Relaxed surfaces of MgB4 (Pnma)

Miller indices refer to the conventional cell with roughly a = 5.5 Å, b = 4.4 Å, c = 7.4 Å. A slab's termination, or an adsorbate's site, needn't be the most stable one. Unless it was free, the lattice is the bulk crystal's, which may come from another functional.

A (001) slab (32 B and 8 Mg atoms), relaxed in r2SCAN:
40
Lattice="4.3796 0 0 0 5.4854 0 0 0 28.1831" pbc="T T F"
B 2.476 1.969 7.401
B 4.094 1.969 7.401
Mg 3.285 5.247 7.572
B 1.095 1.083 7.703
B 1.095 2.836 7.952
B 1.095 0.239 9.281
B 1.095 3.947 9.278
Mg 3.285 2.587 9.444
B 2.451 4.78 9.915
B 4.119 4.78 9.915
B 0.253 0.722 10.849
B 1.936 0.722 10.849
Mg 1.095 2.965 11.421
B 3.285 1.525 11.528
B 3.285 5.206 11.49
B 3.285 2.454 12.999
B 3.285 4.273 12.966
Mg 1.095 0.23 13.057
B 0.254 3.469 13.625
B 1.936 3.469 13.625
B 2.444 2.017 14.558
B 4.126 2.017 14.558
Mg 3.285 5.255 15.126
B 1.095 1.212 15.217
B 1.095 3.031 15.184
B 1.095 0.28 16.693
B 1.095 3.96 16.655
Mg 3.285 2.521 16.762
B 2.443 4.764 17.334
B 4.126 4.764 17.334
B 0.261 0.706 18.268
B 1.929 0.706 18.268
Mg 1.095 2.898 18.739
B 3.285 1.538 18.905
B 3.285 5.247 18.903
B 3.285 2.65 20.231
B 3.285 4.403 20.48
Mg 1.095 0.238 20.611
B 0.286 3.516 20.782
B 1.904 3.516 20.782

A (111) slab (64 B and 16 Mg atoms), relaxed in r2SCAN with the first 29 atoms held:
80
Lattice="7.0193 0 0 2.7326 8.1492 0 0 0 26.7584" pbc="T T F"
B 7.149 2.714 11.28
B 5.514 1.966 11.398
B 6.97 0.909 11.472
B 5.336 0.16 11.591
Mg 2.233 0.085 11.914
B 4.827 5.826 11.862
B 2.322 4.647 12.2
B 7.874 3.813 12.426
B 3.193 6.22 12.509
B 4.465 1.414 12.59
B 9.486 7.805 12.604
Mg 7.109 6.022 12.776
Mg 5.375 3.565 13.201
B 5.287 0.023 13.386
B 2.998 1.782 13.372
B 2.273 3.367 13.467
B 4.61 5.774 13.55
B 3.143 4.94 13.776
Mg 0.499 1.352 14.062
B 7.658 3.761 14.114
B 4.416 1.277 14.386
B 2.782 0.529 14.504
B 6.97 7.621 14.578
B 5.336 6.872 14.697
B 2.094 4.388 14.968
Mg 9.252 6.797 15.02
B 6.609 3.209 15.306
B 5.142 2.375 15.532
B 7.479 4.783 15.615
B 7.734 6.302 7.313
B 8.433 4.796 7.45
B 8.597 7.778 7.526
B 6.931 0.72 7.603
Mg 6.037 4.251 7.792
B 6.246 6.493 8.003
B 1.181 3.413 8.275
B 2.793 4.115 8.27
B 0.989 1.655 8.455
B 2.658 2.471 8.451
Mg 4.827 1.456 8.769
B 7.595 7.21 8.804
B 5.06 6.052 9.072
B 3.625 5.187 9.326
B 2.452 1.075 9.382
Mg 3.007 7.426 9.445
B 5.911 7.619 9.378
B 7.149 2.832 9.489
Mg 8.116 5.034 10.094
B 0.987 1.46 10.243
B 5.703 3.215 10.264
B 5.025 4.796 10.399
B 7.341 7.227 10.484
B 5.872 6.395 10.677
Mg 3.246 2.816 10.914
B 3.382 5.195 11.01
B 6.77 6.373 15.711
B 4.476 8.131 15.725
Mg 4.45 4.624 15.876
Mg 2.705 2.188 16.169
B 0.272 0.357 16.502
B 5.329 6.737 16.526
B 6.579 1.962 16.616
B 1.873 4.34 16.627
B 7.418 3.553 16.905
B 4.932 2.367 17.219
Mg 7.383 8.034 17.345
B 4.431 7.958 17.508
B 2.738 7.186 17.576
B 2.641 5.462 17.666
B 4.253 6.155 17.7
B 6.317 3.068 18.075
B 2.511 1.009 18.416
B 3.817 1.863 18.397
Mg 6.501 5.442 18.375
B 4.738 3.317 18.676
Mg 2.079 3.378 18.826
B 8.626 6.624 18.801
B 4.041 4.909 18.888
Mg 7.091 0.901 19.026
B 2.813 5.796 19.443
